Relaxed structures: HfSeS on BiOBr

In the stack, the two sheets are strained by up to about 3% to share a cell.

The stack (Bi24Br24Hf15O24S15Se15), relaxed in r2SCAN+rVV10:
117
Lattice="11.0469 0 0 -5.5234 16.2594 0 0 0 26.099" pbc="T T F"
Br 4.142 1.355 6.977
Br 9.666 1.355 6.976
Br 1.381 4.066 6.977
Br 6.904 4.066 6.976
Br -1.381 6.776 6.977
Br 4.143 6.776 6.977
Br 1.381 9.485 6.977
Br 6.904 9.485 6.977
Br -1.381 12.194 6.977
Br 4.143 12.194 6.977
Br -4.142 14.903 6.977
Br 1.381 14.903 6.977
Bi 1.381 1.356 8.585
Bi 6.904 1.355 8.584
Bi -1.381 4.063 8.584
Bi 4.143 4.065 8.586
Bi 1.381 6.774 8.585
Bi 6.904 6.773 8.585
Bi -1.381 9.483 8.585
Bi 4.143 9.486 8.585
Bi -4.143 12.196 8.585
Bi 1.381 12.196 8.585
Bi -1.381 14.905 8.586
Bi 4.143 14.907 8.584
O 2.761 0 9.848
O 5.525 0.001 9.848
O 8.286 -0.001 9.849
O -0.001 2.711 9.849
O 2.761 2.71 9.847
O 5.525 2.709 9.848
O 8.286 2.711 9.849
O 2.761 5.421 9.849
O 5.525 5.421 9.849
O 5.522 16.258 9.849
O -0.001 5.42 9.85
O 8.286 5.421 9.85
O -2.762 8.131 9.852
O 0 8.131 9.852
O 2.762 8.13 9.852
O 5.524 8.13 9.852
O -2.761 10.84 9.852
O 0 10.84 9.852
O 2.761 10.839 9.852
O 5.524 10.839 9.852
O -2.762 13.549 9.85
O 0.001 13.549 9.851
O 2.763 13.549 9.851
O 5.522 13.549 9.851
Bi 4.143 1.355 11.11
Bi 9.665 1.355 11.118
Bi 1.378 4.066 11.113
Bi 6.907 4.065 11.115
Bi -1.381 6.774 11.117
Bi 4.143 6.777 11.113
Bi 1.381 9.485 11.115
Bi 6.904 9.484 11.115
Bi -1.38 12.193 11.114
Bi 4.142 12.196 11.117
Bi -4.145 14.904 11.113
Bi 1.384 14.905 11.115
Br 1.367 1.357 12.703
Br 6.918 1.357 12.713
Br 4.146 4.054 12.696
Br 9.663 4.064 12.726
Br 1.374 6.764 12.72
Br 6.911 6.769 12.724
Br -1.381 9.493 12.73
Br 4.143 9.473 12.729
Br 1.387 12.199 12.729
Br 6.898 12.203 12.725
Br -1.378 14.919 12.702
Br 4.14 14.907 12.73
S 2.158 1.264 16.134
S 5.826 1.264 16.127
S 9.517 1.264 16.103
S 0.316 4.516 16.113
S 3.99 4.524 16.14
S 7.67 4.514 16.109
S -1.531 7.761 16.113
S 2.155 7.776 16.124
S 5.828 7.773 16.121
S -3.371 11.014 16.121
S 0.308 11.017 16.119
S 3.992 11.028 16.115
S -1.533 14.265 16.137
S 2.148 14.274 16.109
S 5.838 14.273 16.113
Hf 0.31 0.166 17.487
Hf 3.992 0.167 17.501
Hf 7.675 0.166 17.484
Hf 2.151 3.421 17.497
Hf 5.833 3.42 17.494
Hf 9.516 3.418 17.48
Hf 0.311 6.671 17.487
Hf 3.992 6.676 17.497
Hf 7.674 6.67 17.485
Hf -1.531 9.92 17.489
Hf 2.151 9.925 17.489
Hf 5.833 9.924 17.489
Hf -3.373 13.172 17.494
Hf 0.311 13.172 17.492
Hf 3.992 13.176 17.484
Se 0.305 2.329 19.081
Se 3.994 2.331 19.091
Se 7.679 2.329 19.079
Se -1.532 5.578 19.078
Se 2.148 5.584 19.088
Se 5.837 5.583 19.086
Se 0.31 8.831 19.082
Se 3.993 8.838 19.087
Se 7.674 8.83 19.081
Se -1.531 12.08 19.085
Se 2.154 12.087 19.083
Se 5.83 12.086 19.083
Se -3.377 15.335 19.087
Se 0.315 15.335 19.085
Se 3.992 15.339 19.079
